Relaxed point defects in BeZnSi2P4 (I-4)

Each is one defect in a periodic cell, named by the atoms that it adds and removes. Nearby atoms may have rearranged, and its site needn't be the most stable one. Unless it was free, the lattice is the bulk crystal's, which may come from another functional.

Te in place of one P atom (Be12P47Si24TeZn12, atomic moments summing to 0.3 μB), relaxed in r2SCAN:
96
Lattice="-7.8634 -7.8634 -5.1778 7.8634 -7.8634 -5.1778 5.2423 -5.2423 10.3556" pbc="T T T"
Zn -0.003 -13.086 -7.771
P 1.368 -14.409 -6.424
P -1.382 -11.773 -6.419
P 3.857 -11.773 -6.416
Si -0.004 -15.718 -5.199
Be 2.617 -13.094 -5.193
Si -0.011 -10.455 -5.2
Si 5.233 -10.485 -5.173
Be -2.638 -7.859 -5.174
Be 2.623 -7.854 -5.172
P -1.36 -14.35 -3.995
P 3.97 -14.325 -3.973
P 1.297 -11.819 -3.977
P 6.543 -11.851 -3.938
P -6.549 -9.097 -3.937
P -1.31 -9.097 -3.941
P 3.941 -9.102 -3.935
P -3.946 -6.615 -3.931
P 1.288 -6.619 -3.944
P 6.543 -6.615 -3.933
Zn 2.802 -15.907 -2.782
Si -0.173 -12.944 -2.761
Si 5.256 -13.097 -2.59
Zn -2.656 -10.457 -2.604
Zn 2.617 -10.467 -2.587
Zn 7.866 -10.476 -2.589
Si -5.252 -7.853 -2.589
Si -0.008 -7.858 -2.596
Si 5.233 -7.852 -2.591
Zn 2.595 -5.257 -2.574
Zn -2.628 -5.235 -2.583
Te 1.25 -14.452 -1.267
P 4.034 -11.758 -1.252
P 4.025 -17.071 -1.23
P 6.49 -14.398 -1.238
P -1.291 -11.765 -1.237
P 1.233 -9.16 -1.243
P -4.011 -9.144 -1.233
P 6.484 -9.149 -1.246
P -1.24 -6.554 -1.248
P 3.973 -6.567 -1.247
P 1.231 -3.915 -1.233
Be 5.24 -20.961 0
Be 5.256 -15.718 -0.006
Si 7.866 -13.104 0.003
Be 0.001 -10.47 -0.007
Be 5.262 -10.448 0.007
Si -2.601 -7.865 -0.015
Si 2.611 -7.871 0
Be -0.003 -5.237 0.004
Be 5.205 -5.223 -0.033
Si 2.606 -2.621 0.004
Si 2.774 -12.983 0.137
P 6.567 -16.963 1.238
P 9.163 -14.475 1.242
P -3.919 -11.727 1.244
P 6.563 -11.719 1.237
P 9.135 -9.271 1.197
P -1.315 -9.241 1.242
P 3.914 -9.235 1.242
P 1.319 -6.484 1.235
P 3.907 -3.993 1.234
P 1.33 -17.003 1.273
P 3.962 -14.492 1.274
P 1.321 -11.702 1.267
Si 2.613 -15.717 2.6
Si 7.861 -15.714 2.586
Zn 0.007 -13.118 2.588
Zn 5.264 -13.081 2.608
Zn 10.485 -13.099 2.589
Si -2.601 -10.499 2.588
Si 2.616 -10.454 2.611
Si 7.862 -10.491 2.592
Zn 0.003 -7.855 2.585
Zn 5.231 -7.853 2.59
Si 2.61 -5.237 2.581
P 1.366 -14.427 3.943
P 6.627 -14.405 3.934
P -1.362 -11.793 3.94
P 3.841 -11.79 3.942
P 9.107 -11.784 3.945
P 6.574 -9.214 3.929
P 3.855 -6.537 3.938
P 1.37 -3.943 3.93
P 1.366 -9.166 3.95
Si 0.002 -10.485 5.183
Si 5.208 -10.503 5.186
Si 10.486 -10.498 5.18
Be 2.616 -7.852 5.184
Si 5.228 -5.25 5.179
Be 2.623 -2.631 5.161
Be 7.721 -8.026 5.32
P 3.929 -9.103 6.422
P 6.515 -6.628 6.444
Si 5.212 -7.864 7.787
P 3.981 -6.554 9.127

Te in place of one P atom (Be6P23Si12TeZn6, charge +1), relaxed in HSE06:
48
Lattice="2.6211 -7.8634 -5.1778 2.6211 7.8634 -5.1778 7.8634 -2.6211 5.1778" pbc="T T T"
Zn 5.263 -2.598 -7.747
Si 7.85 0 -7.748
P 6.628 -3.925 -6.4
P 3.862 -1.297 -6.407
P 9.108 -1.279 -6.405
P 6.619 1.302 -6.412
P 3.85 3.94 -6.423
Be 2.642 -7.827 -5.164
Si 5.24 -5.239 -5.182
Be 2.629 -2.616 -5.168
Be 7.889 -2.618 -5.189
Si 5.238 0.008 -5.199
P 6.501 -1.42 -3.986
P 3.899 1.377 -3.996
P 9.207 1.411 -3.979
P 6.528 3.896 -3.984
P 6.514 -6.621 -3.918
P 3.948 -3.862 -3.948
P 9.201 -3.834 -3.913
P 11.774 -1.374 -3.943
P 3.94 6.641 -3.944
Zn 8.034 -0.183 -2.793
Si 5.114 2.734 -2.73
Zn 7.878 -5.252 -2.585
Zn 2.626 -5.242 -2.6
Si 5.238 -2.635 -2.587
Si 10.506 -2.608 -2.563
Zn 2.612 0.005 -2.599
Zn 7.849 5.232 -2.566
P 3.976 -1.341 -1.254
Te 6.505 1.27 -1.256
P 9.266 -6.558 -1.234
P 6.478 -3.921 -1.241
P 9.258 -1.341 -1.219
P 1.25 1.331 -1.235
P 9.294 3.958 -1.237
Si 7.883 -7.847 -0.011
Be 5.23 -5.236 -0.014
Si 2.586 -2.604 -0.023
Si 7.855 -2.635 -0.002
Be 10.467 0.017 -0.024
Be 5.106 -0.152 0.146
Si 8.015 2.743 0.133
P 9.157 -4.005 1.227
P 6.584 -1.267 1.265
P 9.198 1.23 1.272
Si 7.876 -5.241 2.59
Si 7.869 0.005 2.608

Te in place of one P atom (Be6P23Si12TeZn6, charge -1), relaxed in HSE06:
48
Lattice="2.6211 -7.8634 -5.1778 2.6211 7.8634 -5.1778 7.8634 -2.6211 5.1778" pbc="T T T"
Si 7.844 -0.011 -7.765
Zn 5.225 2.601 -7.793
Zn 5.251 -2.622 -7.73
P 6.646 -3.938 -6.407
P 3.844 -1.309 -6.382
P 9.101 -1.284 -6.418
P 6.601 1.283 -6.418
P 3.836 3.934 -6.437
Si 5.261 -5.23 -5.19
Be 2.628 -2.62 -5.156
Be 7.843 -2.599 -5.199
Si 5.208 -0.002 -5.177
Be 7.838 2.62 -5.181
Si 5.211 5.237 -5.206
P 6.51 -1.412 -3.986
P 11.761 -1.386 -3.989
P 3.876 1.388 -4.011
P 9.187 1.396 -3.967
P 6.502 3.867 -3.973
P 3.943 6.614 -3.957
P 6.518 -6.638 -3.933
P 3.954 -3.873 -3.945
P 9.095 -3.803 -3.948
Zn 7.955 -0.135 -2.689
Si 5.143 2.647 -2.681
Zn 7.87 -5.249 -2.595
Si 10.514 -2.694 -2.646
Si 5.249 -2.637 -2.591
Zn 2.622 -0.003 -2.61
Zn 7.856 5.21 -2.579
P 3.985 -1.348 -1.253
P 9.333 3.988 -1.261
P 9.266 -6.56 -1.241
P 6.475 -3.924 -1.225
P 9.282 -1.369 -1.249
P 1.275 1.349 -1.242
Te 6.597 1.403 -1.142
Si 7.868 -7.84 -0.012
Si 7.867 -2.613 -0.006
Be 0.048 0.048 -0.022
Be 10.446 -0.006 -0.044
Be 5.163 -0.104 0.064
Si 8.533 3.295 0.725
P 9.153 -4.011 1.221
P 6.569 -1.26 1.262
P 9.215 1.196 1.252
Si 7.853 -5.227 2.587
Si 7.887 0.014 2.586

Te in place of one P atom (Be6P23Si12TeZn6, charge -3), relaxed in HSE06:
48
Lattice="2.6211 -7.8634 -5.1778 2.6211 7.8634 -5.1778 7.8634 -2.6211 5.1778" pbc="T T T"
Si 7.873 -0.044 -7.754
Zn 5.213 2.584 -7.773
Zn 5.256 -2.643 -7.707
P 6.659 -3.961 -6.407
P 3.802 -1.34 -6.386
P 9.126 -1.302 -6.394
P 6.593 1.233 -6.409
P 3.842 3.918 -6.409
Be 7.864 -2.631 -5.211
Si 5.177 -0.061 -5.154
Be 7.855 2.6 -5.193
Si 5.215 5.22 -5.173
Si 5.291 -5.196 -5.134
P 9.092 -3.849 -3.964
P 6.53 -1.471 -4.025
P 11.77 -1.423 -3.98
P 3.853 1.383 -4.035
P 9.189 1.396 -3.955
P 6.536 3.839 -3.987
P 6.52 -6.669 -3.937
P 3.903 -3.869 -3.936
P 3.945 6.59 -3.93
Zn 7.959 -0.177 -2.727
Si 5.095 2.673 -2.733
Zn 7.855 -5.266 -2.595
Si 5.255 -2.654 -2.608
Si 10.487 -2.717 -2.647
Zn 2.623 -0.004 -2.602
Zn 7.871 5.192 -2.568
P 3.972 -1.379 -1.267
P 9.276 -1.377 -1.268
P 9.261 -6.58 -1.249
P 6.482 -3.93 -1.227
P 1.298 1.359 -1.215
Te 6.539 1.351 -1.206
P 9.347 3.951 -1.243
Si 7.881 -7.849 0.024
Be 10.452 -5.258 0.038
Si 7.873 -2.602 0.013
Be 0.069 0.028 -0.014
Be 10.44 -0.012 -0.046
Be 5.12 -0.132 0.068
Si 8.542 3.263 0.763
P 9.168 -4.028 1.21
P 6.54 -1.253 1.263
P 9.22 1.17 1.255
Si 7.89 -5.242 2.589
Si 7.891 0.001 2.594

Te in place of one P atom (Be6P23Si12TeZn6, charge -2, atomic moments summing to 0.2 μB), relaxed in HSE06:
48
Lattice="2.6211 -7.8634 -5.1778 2.6211 7.8634 -5.1778 7.8634 -2.6211 5.1778" pbc="T T T"
Si 7.858 -0.018 -7.761
Zn 5.219 2.602 -7.785
Zn 5.252 -2.624 -7.719
P 6.651 -3.941 -6.407
P 3.821 -1.315 -6.385
P 9.112 -1.285 -6.407
P 6.596 1.267 -6.415
P 3.838 3.934 -6.425
Si 5.275 -5.207 -5.166
Be 7.853 -2.607 -5.205
Si 5.191 -0.024 -5.167
Be 7.844 2.619 -5.188
Si 5.213 5.237 -5.192
Be 2.606 -2.62 -5.149
P 9.094 -3.818 -3.956
P 6.519 -1.433 -4.005
P 11.762 -1.395 -3.985
P 3.864 1.391 -4.023
P 9.187 1.403 -3.962
P 6.515 3.861 -3.98
P 6.517 -6.645 -3.938
P 3.928 -3.862 -3.945
P 3.944 6.61 -3.945
Zn 7.954 -0.146 -2.707
Si 5.118 2.664 -2.705
Zn 7.861 -5.25 -2.596
Si 10.497 -2.694 -2.645
Si 5.249 -2.638 -2.601
Zn 2.62 0.004 -2.607
Zn 7.861 5.21 -2.576
P 3.977 -1.355 -1.262
P 9.276 -1.364 -1.257
P 9.337 3.978 -1.254
P 9.262 -6.562 -1.247
P 6.477 -3.919 -1.227
P 1.283 1.361 -1.23
Te 6.566 1.387 -1.169
Si 7.872 -7.836 0.003
Si 7.868 -2.601 0.004
Be 0.054 0.045 -0.017
Be 10.444 -0.002 -0.045
Be 5.138 -0.11 0.066
Si 8.539 3.287 0.744
P 9.16 -4.012 1.214
P 6.552 -1.247 1.26
P 9.218 1.19 1.253
Si 7.87 -5.226 2.587
Si 7.887 0.015 2.588

B in place of one Be atom (BBe11P48Si24Zn12, charge +1), relaxed in r2SCAN:
96
Lattice="-7.8634 -7.8634 -5.1778 7.8634 -7.8634 -5.1778 5.2423 -5.2423 10.3556" pbc="T T T"
Zn 0.01 -13.112 -7.773
P 1.38 -14.406 -6.4
P -1.377 -11.796 -6.426
P 3.902 -11.74 -6.417
Si -0.004 -15.715 -5.166
Be 2.648 -13.079 -5.171
Si 0.002 -10.494 -5.18
Be -2.626 -7.867 -5.176
Be 2.612 -7.86 -5.172
B 7.86 -7.865 -5.175
Si 5.263 -10.453 -5.139
P -6.637 -9.036 -4
P 6.635 -6.688 -3.999
P 3.947 -14.353 -3.936
P -1.314 -14.339 -3.935
P 1.297 -11.865 -3.934
P 6.542 -11.864 -3.93
P -1.304 -9.116 -3.943
P 3.941 -9.098 -3.922
P -3.947 -6.621 -3.924
P 1.285 -6.618 -3.932
Zn 2.616 -15.718 -2.59
Si -0.005 -13.111 -2.588
Si 5.233 -13.108 -2.58
Zn -2.631 -10.483 -2.596
Zn 2.615 -10.491 -2.583
Zn 7.848 -10.469 -2.594
Si -0.004 -7.877 -2.591
Si 5.274 -7.887 -2.595
Si -5.279 -7.835 -2.597
Zn 2.622 -5.253 -2.594
Zn -2.615 -5.241 -2.574
P -4.036 -9.171 -1.265
P 4.018 -6.565 -1.259
P 1.232 -3.925 -1.252
P 4.001 -17.05 -1.248
P 1.24 -14.406 -1.236
P 6.491 -14.403 -1.242
P -1.255 -11.808 -1.249
P 3.991 -11.806 -1.232
P 1.241 -9.169 -1.24
P 6.49 -9.166 -1.22
P -1.254 -6.59 -1.235
Si 2.649 -18.372 -0.034
Be 5.244 -15.72 0.002
Si 2.612 -13.112 0.003
Si 7.857 -13.095 0
Be -0.006 -10.493 0
Be 5.237 -10.491 0.014
Be 10.464 -10.484 -0.007
Si -2.644 -7.887 -0.004
Si 2.627 -7.872 -0.013
Be -0.009 -5.254 -0.003
Be 5.224 -5.223 0.001
Si 2.585 -2.605 -0.036
P 1.356 -17.009 1.245
P 6.565 -16.964 1.249
P 3.919 -14.478 1.248
P 9.17 -14.473 1.246
P -3.931 -11.738 1.221
P 3.912 -9.243 1.246
P 9.157 -9.235 1.247
P 1.326 -6.491 1.23
P 3.878 -3.966 1.238
P 1.307 -11.734 1.254
P 6.564 -11.728 1.253
P -1.338 -9.274 1.254
Si 2.63 -15.736 2.586
Si 7.869 -15.711 2.592
Zn -0.016 -13.12 2.596
Zn 5.237 -13.097 2.603
Zn 10.491 -13.089 2.596
Si -2.656 -10.52 2.597
Si 2.607 -10.488 2.59
Si 7.856 -10.477 2.593
Zn -0.011 -7.866 2.574
Zn 5.237 -7.865 2.589
Si 2.61 -5.243 2.583
P 1.373 -14.433 3.929
P 6.615 -14.429 3.941
P 9.103 -11.786 3.938
P 1.328 -9.219 3.933
P 6.611 -9.185 3.943
P 3.846 -6.551 3.932
P 1.367 -3.936 3.92
P -1.453 -11.88 4.003
P 3.852 -11.771 3.951
Si -0.027 -10.513 5.211
Si 5.234 -10.473 5.189
Be 2.592 -7.878 5.174
Be 7.884 -7.89 5.175
Si 5.237 -5.255 5.158
P 3.932 -9.082 6.444
P 6.552 -6.626 6.401
Si 5.264 -7.832 7.775
P 4.065 -6.47 9.179

B in place of one Be atom (BBe11P48Si24Zn12, atomic moments summing to 0.3 μB), loosely relaxed in r2SCAN:
96
Lattice="-7.8634 -7.8634 -5.1778 7.8634 -7.8634 -5.1778 5.2423 -5.2423 10.3556" pbc="T T T"
Zn 0.013 -13.118 -7.779
P 1.372 -14.412 -6.399
P -1.381 -11.807 -6.431
P 3.883 -11.759 -6.411
Be 2.635 -13.09 -5.167
Si -0.003 -10.5 -5.188
Si 5.258 -10.472 -5.152
Be -2.629 -7.869 -5.173
Be 2.612 -7.862 -5.168
B 7.859 -7.858 -5.165
P -6.643 -9.04 -4.009
P 6.636 -6.69 -4.003
P -1.311 -14.351 -3.937
P 3.94 -14.362 -3.935
P 1.288 -11.869 -3.938
P 6.536 -11.873 -3.936
P -1.308 -9.122 -3.944
P 3.941 -9.111 -3.929
P -3.95 -6.626 -3.927
P 1.288 -6.623 -3.928
Zn 2.612 -15.725 -2.583
Si -0.011 -13.112 -2.586
Si 5.23 -13.114 -2.579
Zn -2.631 -10.492 -2.595
Zn 2.614 -10.497 -2.589
Zn 7.847 -10.476 -2.604
Si -0.01 -7.881 -2.591
Si 5.272 -7.892 -2.605
Si -5.29 -7.837 -2.602
Zn -2.625 -5.249 -2.569
Zn 2.617 -5.249 -2.588
P -4.038 -9.174 -1.268
P 4.018 -6.569 -1.267
P 3.995 -17.051 -1.237
P 1.235 -14.407 -1.23
P 6.49 -14.407 -1.235
P -1.256 -11.808 -1.24
P 3.986 -11.809 -1.232
P 1.24 -9.175 -1.24
P 6.485 -9.177 -1.225
P -1.257 -6.593 -1.232
P 1.228 -3.925 -1.245
Be 5.24 -15.72 0.005
Si 2.608 -13.114 0.009
Si 7.862 -13.104 0.003
Be -0.003 -10.496 0.007
Be 5.236 -10.496 0.014
Be 10.465 -10.484 -0.006
Si -2.644 -7.894 0.002
Si 2.629 -7.877 -0.016
Si 7.859 -7.866 0.006
Be -0.011 -5.255 -0.002
Be 5.231 -5.24 -0.003
Si 2.592 -2.618 -0.022
P 1.339 -16.999 1.244
P 6.561 -16.965 1.246
P -3.939 -11.738 1.228
P 3.915 -9.245 1.245
P 9.156 -9.241 1.245
P 1.329 -6.493 1.228
P 3.899 -3.99 1.233
P 3.916 -14.48 1.251
P 9.171 -14.477 1.256
P 1.305 -11.736 1.266
P 6.564 -11.733 1.252
P -1.334 -9.278 1.262
Si 2.618 -15.737 2.589
Si 7.861 -15.72 2.596
Zn -0.02 -13.119 2.616
Zn 5.235 -13.097 2.607
Zn 10.491 -13.091 2.609
Si -2.661 -10.522 2.61
Si 2.607 -10.481 2.598
Si 7.854 -10.481 2.598
Zn -0.006 -7.865 2.578
Zn 5.237 -7.867 2.593
Si 2.613 -5.244 2.585
P 1.37 -14.437 3.94
P 6.614 -14.428 3.945
P 9.097 -11.788 3.948
P 1.339 -9.203 3.944
P 6.611 -9.184 3.949
P 3.851 -6.549 3.941
P 1.365 -3.934 3.92
P -1.456 -11.876 4.021
P 3.85 -11.771 3.958
Si -0.025 -10.51 5.209
Si 5.234 -10.476 5.198
Si 10.502 -10.514 5.159
Be 2.6 -7.871 5.184
Be 7.875 -7.88 5.183
Si 5.237 -5.256 5.173
P 6.552 -6.624 6.415
P 3.927 -9.085 6.455
Si 5.253 -7.829 7.791
P 4.062 -6.464 9.196

B in place of one Be atom (BBe5P24Si12Zn6, atomic moments summing to 0.3 μB), relaxed in HSE06:
48
Lattice="2.6211 -7.8634 -5.1778 2.6211 7.8634 -5.1778 7.8634 -2.6211 5.1778" pbc="T T T"
Zn 5.24 -2.609 -7.796
Si 7.811 0.009 -7.793
Zn 5.227 2.599 -7.799
P 6.598 -3.968 -6.436
P 3.862 -1.307 -6.414
P 9.057 -1.291 -6.438
P 6.613 1.309 -6.416
P 3.87 3.946 -6.423
Si 5.213 -5.265 -5.166
Be 7.843 -2.629 -5.182
Si 5.239 0 -5.176
Si 10.456 -0.009 -5.162
Be 2.64 2.623 -5.172
Si 5.248 5.243 -5.162
B 2.622 7.862 -5.176
P 11.864 -1.46 -4.066
P 3.849 6.692 -4.053
P 6.521 -6.637 -3.952
P 3.942 -3.863 -3.949
P 9.195 -3.858 -3.947
P 6.535 -1.387 -3.947
P 3.95 1.385 -3.928
P 9.167 1.429 -3.935
P 6.566 3.855 -3.941
Zn 7.859 -5.251 -2.594
Si 5.24 -2.62 -2.587
Si 10.531 -2.633 -2.623
Zn 2.616 -0.022 -2.578
Zn 7.871 0.004 -2.599
Si 5.268 2.626 -2.589
P 9.293 -1.318 -1.268
P 9.226 -6.585 -1.227
P 6.483 -3.914 -1.247
P 4.015 -1.331 -1.228
P 1.157 1.226 -1.179
P 6.517 1.349 -1.226
P 9.326 4.006 -1.171
Be 10.483 -5.256 -0.003
Be 5.245 -5.226 0
Si 7.886 -2.62 -0.033
Be 5.258 0.007 0.002
Si 7.896 2.635 0.037
P 9.167 -4.007 1.214
P 6.576 -1.252 1.207
P 9.158 1.199 1.258
Si 7.885 -5.219 2.603
Zn 5.253 -2.605 2.605
Si 7.82 -0.036 2.617

N in place of one Si atom (Be6NP24Si11Zn6, charge +1), loosely relaxed in r2SCAN:
48
Lattice="2.6211 -7.8634 -5.1778 2.6211 7.8634 -5.1778 7.8634 -2.6211 5.1778" pbc="T T T"
Zn 5.257 -2.658 -7.8
Si 7.866 -0.01 -7.762
P 3.896 -1.278 -6.383
P 9.119 -1.293 -6.422
P 6.632 1.305 -6.421
P 3.88 3.923 -6.434
Si 5.288 -5.296 -5.251
Be 7.917 -2.673 -5.231
Be 2.641 -2.617 -5.175
Be 13.098 -2.616 -5.176
Si 5.298 0.032 -5.131
Be 7.819 2.556 -5.093
Be 2.67 2.675 -5.104
Si 5.198 5.184 -5.13
P 4.012 -3.881 -4.003
P 6.571 -1.426 -3.956
P 6.537 -6.633 -3.944
P 9.173 -3.86 -3.913
P 11.785 -1.372 -3.941
P 9.224 1.373 -3.924
P 3.937 6.621 -3.943
P 4.085 1.491 -3.762
P 6.386 3.705 -3.772
Zn 2.657 -5.243 -2.627
Zn 7.829 -5.248 -2.569
Si 5.261 -2.653 -2.58
Si 10.497 -2.603 -2.572
Zn 7.847 0.03 -2.605
N 5.24 2.612 -2.577
Zn 7.809 5.212 -2.611
Zn 2.668 0.017 -2.539
P 6.322 1.471 -1.429
P 4.148 3.759 -1.435
P 1.22 1.32 -1.263
P 9.245 3.945 -1.26
P 9.242 -6.553 -1.24
P 6.456 -3.939 -1.176
P 3.991 -1.4 -1.208
P 9.258 -1.293 -1.197
Be 5.185 0.039 -0.069
Si 7.796 2.686 -0.069
Si 7.876 -7.861 -0.005
Si 7.864 -2.615 0.012
P 9.198 -3.968 1.249
P 6.516 -1.235 1.195
P 9.075 1.265 1.184
Si 7.889 -5.225 2.599
Si 7.824 0.002 2.572

N in place of one Si atom (Be6NP24Si11Zn6, charge -1), loosely relaxed in r2SCAN:
48
Lattice="2.6211 -7.8634 -5.1778 2.6211 7.8634 -5.1778 7.8634 -2.6211 5.1778" pbc="T T T"
Si 7.871 -0.01 -7.766
Zn 5.256 -2.639 -7.691
P 3.883 3.945 -6.454
P 9.124 -1.299 -6.418
P 6.634 1.306 -6.423
P 3.895 -1.243 -6.345
Si 5.383 -5.312 -5.286
Be 7.935 -2.727 -5.261
Be 13.089 -2.648 -5.152
Si 10.483 0.007 -5.166
Be 2.632 2.638 -5.182
Be 2.681 -2.638 -5.145
Si 5.289 0.081 -5.091
Be 7.777 2.589 -5.081
P 4.083 -3.911 -4.003
P 6.596 -1.413 -3.966
P 6.59 -6.676 -3.936
P 9.224 -3.917 -3.924
P 11.772 -1.375 -3.924
P 9.193 1.376 -3.911
P 4.027 1.64 -3.869
P 3.932 6.606 -3.926
P 6.24 3.74 -3.835
N 4.819 3.021 -3.061
Zn 7.859 -5.261 -2.559
Zn 2.67 -5.227 -2.638
Si 5.294 -2.634 -2.58
Si 10.484 -2.627 -2.558
Zn 2.751 0.094 -2.573
Zn 7.761 5.078 -2.55
Zn 7.812 0.037 -2.507
P 4.158 3.769 -1.531
P 9.276 -6.579 -1.214
P 6.468 -3.948 -1.167
P 4.052 -1.333 -1.223
P 9.24 -1.326 -1.22
P 1.257 1.273 -1.211
P 6.433 1.321 -1.169
P 9.218 3.856 -1.188
Si 2.612 -2.616 -0.015
Si 7.894 -2.647 0.036
Si 7.842 2.472 0.017
Be 5.36 -0.062 0.054
P 9.239 -3.981 1.277
P 6.558 -1.375 1.327
P 9.189 1.213 1.307
Si 7.877 -5.221 2.602
Si 7.878 -0.057 2.622

N in place of one Si atom (Be6NP24Si11Zn6, charge -3), loosely relaxed in r2SCAN:
48
Lattice="2.6211 -7.8634 -5.1778 2.6211 7.8634 -5.1778 7.8634 -2.6211 5.1778" pbc="T T T"
Zn 5.458 -2.839 -7.762
Si 7.815 -0.056 -7.775
Zn 5.21 2.609 -7.777
P 3.92 -1.395 -6.531
P 6.588 1.256 -6.455
P 3.837 3.962 -6.467
P 9.086 -1.356 -6.448
P 6.839 -4.106 -6.25
Si 5.222 -5.241 -5.157
Si 5.106 0.029 -5.21
Si 10.441 -0.026 -5.219
Be 7.841 -2.588 -5.103
P 6.445 3.789 -4.054
P 11.759 -1.396 -3.977
P 6.477 -1.314 -3.982
P 9.152 1.394 -4.005
P 4.009 1.461 -4.035
P 3.97 6.543 -3.998
P 6.491 -6.663 -3.918
P 3.907 -3.858 -3.949
P 9.216 -3.887 -3.949
Zn 2.691 0.094 -2.76
Zn 7.758 5.126 -2.723
Zn 7.86 -5.257 -2.638
Si 10.479 -2.651 -2.599
Si 5.231 -2.578 -2.629
Zn 7.656 0.19 -2.603
N 5.348 2.706 -1.52
P 9.158 -1.281 -1.356
P 9.233 -6.6 -1.278
P 6.492 -3.906 -1.319
P 3.985 -1.258 -1.325
P 1.26 1.286 -1.254
P 9.21 3.902 -1.28
P 6.297 1.477 -1.091
Be 5.197 -5.171 -0.083
Be 10.481 -5.242 -0.054
Si 2.723 -2.657 -0.069
Si 7.854 -2.607 -0.064
Be 10.491 -0.09 -0.078
Be 5.23 -0.029 0.028
Si 7.922 2.562 0.036
Be 10.486 5.193 -0.033
P 9.149 -3.982 1.176
P 6.567 -1.286 1.237
P 9.235 1.17 1.233
Si 7.849 -5.24 2.537
Si 7.892 -0.04 2.57

N in place of one Si atom (Be6NP24Si11Zn6, charge -2, atomic moments summing to 0.5 μB), loosely relaxed in r2SCAN:
48
Lattice="2.6211 -7.8634 -5.1778 2.6211 7.8634 -5.1778 7.8634 -2.6211 5.1778" pbc="T T T"
Si 7.828 -0.073 -7.786
Zn 5.435 -2.838 -7.743
P 3.916 -1.37 -6.501
P 6.61 1.261 -6.489
P 3.828 3.967 -6.493
P 9.088 -1.358 -6.44
P 6.832 -4.131 -6.272
Si 5.18 0.026 -5.233
Si 10.449 -0.025 -5.213
Si 5.227 -5.245 -5.144
Be 7.857 -2.616 -5.111
P 4.049 1.495 -4.071
P 6.405 3.743 -4.09
P 11.766 -1.392 -3.974
P 6.511 -1.321 -3.973
P 9.156 1.4 -4.005
P 3.949 6.535 -3.989
P 6.497 -6.667 -3.913
P 9.218 -3.878 -3.926
P 3.925 -3.846 -3.947
Zn 2.737 0.133 -2.708
Zn 7.719 5.079 -2.692
Zn 7.862 -5.264 -2.628
Zn 2.598 -5.243 -2.62
Si 5.244 -2.577 -2.62
Si 10.487 -2.629 -2.588
Zn 7.672 0.202 -2.587
N 5.245 2.608 -1.667
P 9.236 -6.594 -1.265
P 6.496 -3.904 -1.307
P 4.004 -1.27 -1.297
P 9.171 -1.267 -1.33
P 9.208 3.899 -1.277
P 1.262 1.295 -1.248
P 6.279 1.475 -1.102
Be 5.209 -5.212 -0.101
Si 2.668 -2.653 -0.09
Si 7.857 -2.599 -0.052
Be 10.486 -0.03 -0.082
Be 10.486 -5.234 -0.037
Be 5.237 -0.027 0.047
Si 7.894 2.579 0.035
Be 10.482 5.196 -0.031
P 9.177 -3.948 1.189
P 9.198 1.18 1.237
P 6.539 -1.313 1.252
Si 7.853 -5.217 2.522
Si 7.869 -0.048 2.579

N in place of one Si atom (Be6NP24Si11Zn6, atomic moments summing to 0.5 μB), loosely relaxed in r2SCAN:
48
Lattice="2.6211 -7.8634 -5.1778 2.6211 7.8634 -5.1778 7.8634 -2.6211 5.1778" pbc="T T T"
Si 7.857 -0.011 -7.767
Zn 5.26 -2.635 -7.695
P 3.877 3.938 -6.453
P 9.121 -1.288 -6.424
P 3.898 -1.244 -6.352
P 6.63 1.312 -6.428
Si 5.352 -5.312 -5.294
Be 7.936 -2.702 -5.264
Be 2.67 -2.627 -5.157
Be 13.084 -2.636 -5.155
Be 2.645 2.64 -5.165
Si 5.214 5.232 -5.181
Si 5.287 0.084 -5.104
Be 7.773 2.591 -5.09
P 4.069 -3.899 -4.016
P 6.585 -1.417 -3.977
P 6.56 -6.654 -3.933
P 9.197 -3.89 -3.908
P 11.777 -1.367 -3.93
P 9.201 1.395 -3.93
P 3.923 6.607 -3.93
P 4.037 1.62 -3.841
P 6.252 3.726 -3.818
N 4.94 2.888 -2.943
Zn 7.841 -5.256 -2.553
Zn 2.67 -5.221 -2.641
Si 5.281 -2.634 -2.587
Si 10.497 -2.616 -2.562
Zn 7.882 -0.005 -2.595
Zn 2.726 0.077 -2.577
Zn 7.749 5.106 -2.571
P 4.163 3.751 -1.532
P 9.263 -6.567 -1.221
P 6.454 -3.938 -1.172
P 4.023 -1.349 -1.226
P 9.252 -1.322 -1.21
P 1.242 1.272 -1.224
P 9.224 3.893 -1.217
P 6.587 1.176 -1.076
Si 7.865 -7.853 0.006
Si 7.88 -2.641 0.025
Be 5.261 -0.067 0.069
Si 7.883 2.574 0.053
P 9.224 -3.974 1.264
P 6.548 -1.348 1.307
P 9.181 1.214 1.299
Si 7.884 -5.219 2.599
Si 7.862 -0.044 2.623

N in place of one Si atom (Be6NP24Si11Zn6, charge +1), loosely relaxed in HSE06:
48
Lattice="2.6211 -7.8634 -5.1778 2.6211 7.8634 -5.1778 7.8634 -2.6211 5.1778" pbc="T T T"
Zn 5.246 -2.66 -7.796
Si 7.86 -0.015 -7.765
P 3.892 -1.265 -6.373
P 9.122 -1.283 -6.418
P 6.635 1.297 -6.413
P 3.873 3.933 -6.426
Si 5.283 -5.3 -5.251
Be 7.924 -2.67 -5.242
Be 2.647 -2.613 -5.175
Si 5.299 0.029 -5.119
Be 7.817 2.556 -5.098
Be 2.668 2.679 -5.11
Si 5.198 5.18 -5.114
P 4.021 -3.87 -4.009
P 6.577 -1.439 -3.966
P 6.532 -6.643 -3.95
P 9.176 -3.845 -3.922
P 11.783 -1.387 -3.942
P 9.222 1.38 -3.937
P 3.929 6.627 -3.949
P 4.096 1.513 -3.769
P 6.384 3.689 -3.768
Zn 2.658 -5.24 -2.628
Zn 7.833 -5.248 -2.571
Si 5.256 -2.643 -2.583
Si 10.491 -2.601 -2.565
Zn 7.851 0.024 -2.602
N 5.242 2.612 -2.575
Zn 7.819 5.217 -2.616
Zn 2.674 0.015 -2.545
P 6.316 1.478 -1.424
P 4.153 3.746 -1.429
P 1.214 1.319 -1.266
P 9.252 3.941 -1.256
P 9.256 -6.554 -1.234
P 6.442 -3.935 -1.178
P 3.989 -1.407 -1.193
P 9.258 -1.302 -1.178
Be 5.181 0.039 -0.07
Si 7.795 2.689 -0.069
Be 10.476 -10.477 -0.002
Si 7.885 -7.859 0
Si 7.858 -2.627 0.018
P 9.198 -3.981 1.247
P 6.523 -1.219 1.179
P 9.069 1.257 1.172
Si 7.883 -5.229 2.593
Si 7.824 0.003 2.568
